Relaxed structures: AlSb/InAs0.4375P0.5625 on InAs0.4375P0.5625(110)

Each layer is strained to the substrate's lattice, and an alloy is one quasirandom cell.

Bulk AlSb, strained in its (110) plane (AlSb), relaxed in r2SCAN+rVV10:
{"group": "Imm2", "cell": {"a": 4.224, "b": 4.455, "c": 5.973}, "sites": [["Al", "2a", 0, 0, 0.0047], ["Sb", "2b", 0, 0.5, 0.2453]]}

A superlattice of the two layers (32 Al, 14 As, 32 In, 18 P and 32 Sb atoms), relaxed in r2SCAN:
128
Lattice="8.4471 0 0 0 11.946 0 0 0 34.7099" pbc="T T T"
Al 4.225 0.154 0.985
Al 8.445 0.157 1.004
Al 4.228 6.125 1.015
Al 8.443 6.131 1.004
Sb 2.11 4.579 1.137
Sb 6.337 4.574 1.146
Sb 2.111 10.55 1.145
Sb 6.336 10.547 1.134
Sb 0.002 1.572 3.273
Sb 4.222 1.57 3.26
Al 2.112 3.13 3.348
Sb 0.001 7.552 3.27
Sb 4.222 7.552 3.275
Al 6.335 3.123 3.355
Al 2.112 9.11 3.361
Al 6.335 9.105 3.35
Al 0 0.148 5.516
Al 4.223 0.15 5.51
Al -0.001 6.12 5.511
Al 4.224 6.12 5.513
Sb 2.112 4.57 5.566
Sb 6.335 4.57 5.57
Sb 2.112 10.546 5.578
Sb 6.335 10.545 5.568
Sb 4.224 7.552 7.75
Sb 4.224 1.583 7.75
Sb 8.446 1.584 7.751
Al 2.112 3.131 7.791
Al 6.335 3.134 7.799
Sb 8.446 7.552 7.75
Al 2.112 9.101 7.797
Al 6.335 9.103 7.79
Al 4.224 0.147 9.982
Al 8.446 0.145 9.977
Sb 2.112 4.567 10.018
Sb 6.335 4.566 10.032
Al -0.001 6.115 9.98
Al 4.224 6.115 9.978
Sb 2.112 10.544 10.02
Sb 6.335 10.542 10.016
Sb 0 1.583 12.203
Sb 4.223 1.582 12.214
Sb 0.001 7.558 12.204
Sb 4.222 7.559 12.199
Al 6.335 9.105 12.249
Al 2.111 3.132 12.254
Al 6.336 3.131 12.271
Al 2.111 9.11 12.254
Al 4.228 0.14 14.437
Al 8.442 0.145 14.423
Al 4.227 6.109 14.41
Al 8.444 6.118 14.424
Sb 2.11 4.566 14.489
Sb 6.337 4.56 14.515
Sb 2.11 10.538 14.495
Sb 6.337 10.532 14.49
Sb 4.235 1.597 16.648
Sb 8.435 1.601 16.629
Sb 4.229 7.551 16.623
Sb 8.442 7.554 16.645
Al 2.113 3.123 16.735
Al 2.116 9.095 16.738
Al 6.331 9.105 16.743
Al 6.333 3.16 16.798
As 2.118 4.361 18.836
P 6.326 4.36 18.832
As 2.126 10.366 18.818
As 6.322 10.364 18.838
In 8.401 5.849 18.868
In 4.267 5.866 18.852
In 0 11.884 18.872
In 4.225 11.931 18.934
In 2.111 8.829 20.95
As 8.433 1.402 21.041
In 2.153 2.877 21.023
In 6.297 2.923 20.975
As 4.241 7.316 21.033
As 8.429 7.317 21.036
In 6.335 8.884 21.019
P 4.241 1.406 21.054
P 2.118 4.348 23.12
P 6.33 4.346 23.115
As 2.12 10.339 23.1
P 6.326 10.341 23.12
In 4.269 11.86 23.146
In 4.226 5.802 23.181
In 8.445 5.794 23.176
In 8.401 11.824 23.182
P 4.237 1.396 25.23
P 8.433 1.398 25.229
In 2.113 2.824 25.171
In 6.333 2.867 25.208
P 4.239 7.323 25.227
P 8.433 7.323 25.227
In 2.117 8.758 25.201
In 6.33 8.802 25.168
As 2.117 4.347 27.316
P 6.329 4.344 27.305
In 8.399 5.842 27.316
In 4.271 5.852 27.313
As 2.122 10.34 27.302
As 6.326 10.338 27.312
In 8.446 11.874 27.317
In 4.227 11.911 27.353
In 6.298 2.926 29.438
In 2.111 8.831 29.441
P 4.242 1.398 29.487
As 8.433 1.394 29.501
In 2.154 2.878 29.497
As 4.241 7.31 29.503
As 8.43 7.309 29.499
In 6.336 8.885 29.498
P 2.12 4.345 31.589
P 6.328 4.344 31.57
As 2.122 10.345 31.575
P 6.325 10.345 31.587
In 4.268 11.861 31.593
In 0 5.786 31.65
In 4.225 5.8 31.666
In 8.404 11.82 31.654
In 2.113 2.845 33.647
In 6.334 2.859 33.644
In 6.332 8.822 33.637
P 4.231 1.398 33.691
P 8.441 1.4 33.714
P 4.233 7.347 33.713
P 8.437 7.346 33.696
In 2.115 8.787 33.68
